Relaxed structures: Ag3NbSe2Te2

In Ag3NbSe2Te2, every Ag atom was replaced by Cu or Au. Each began in the structure of Ag3NbSe2Te2, and the atoms and the lattice relaxed within its symmetry.

Cu3NbSe2Te2 (Cmm2), relaxed in r2SCAN (VASP):
{"group": "Cmm2", "cell": {"a": 8.135, "b": 8.348, "c": 5.8}, "sites": [["Cu", "2a", 0, 0, 0.0067], ["Cu", "4c", 0.25, 0.25, 0.4943], ["Nb", "2a", 0, 0, 0.5002], ["Se", "4e", 0, 0.2389, 0.2567], ["Te", "4d", 0.2336, 0.5, 0.7627]]}

Cu3NbSe2Te2 (Cmm2), relaxed in PBEsol (VASP):
{"group": "Cmm2", "cell": {"a": 8.01, "b": 8.232, "c": 5.713}, "sites": [["Cu", "2a", 0, 0, 0.0074], ["Cu", "4c", 0.25, 0.25, 0.494], ["Nb", "2a", 0, 0, 0.5006], ["Se", "4e", 0, 0.2421, 0.2531], ["Te", "4d", 0.2296, 0.5, 0.7661]]}

Au3NbSe2Te2 (Cmm2), relaxed in PBEsol (VASP):
{"group": "Cmm2", "cell": {"a": 8.412, "b": 8.812, "c": 6.08}, "sites": [["Au", "2a", 0, 0, 0.9944], ["Au", "4c", 0.25, 0.25, 0.5048], ["Nb", "2a", 0, 0, 0.497], ["Se", "4e", 0, 0.2297, 0.2609], ["Te", "4d", 0.2331, 0.5, 0.7558]]}

Au3NbSe2Te2 (Cmm2), held on the lattice of Ag3NbSe2Te2, relaxed in r2SCAN (VASP):
{"group": "Cmm2", "cell": {"a": 8.671, "b": 9.171, "c": 6.297}, "sites": [["Au", "2a", 0, 0, 0.9883], ["Au", "4c", 0.25, 0.25, 0.5091], ["Nb", "2a", 0, 0, 0.4964], ["Se", "4e", 0, 0.2197, 0.2696], ["Te", "4d", 0.2414, 0.5, 0.7461]]}

Au3NbSe2Te2 (Cmm2), held on the lattice of Ag3NbSe2Te2, relaxed in PBEsol (VASP):
{"group": "Cmm2", "cell": {"a": 8.492, "b": 8.997, "c": 6.178}, "sites": [["Au", "2a", 0, 0, 0.994], ["Au", "4c", 0.25, 0.25, 0.5065], ["Nb", "2a", 0, 0, 0.4965], ["Se", "4e", 0, 0.2243, 0.2651], ["Te", "4d", 0.2369, 0.5, 0.7503]]}
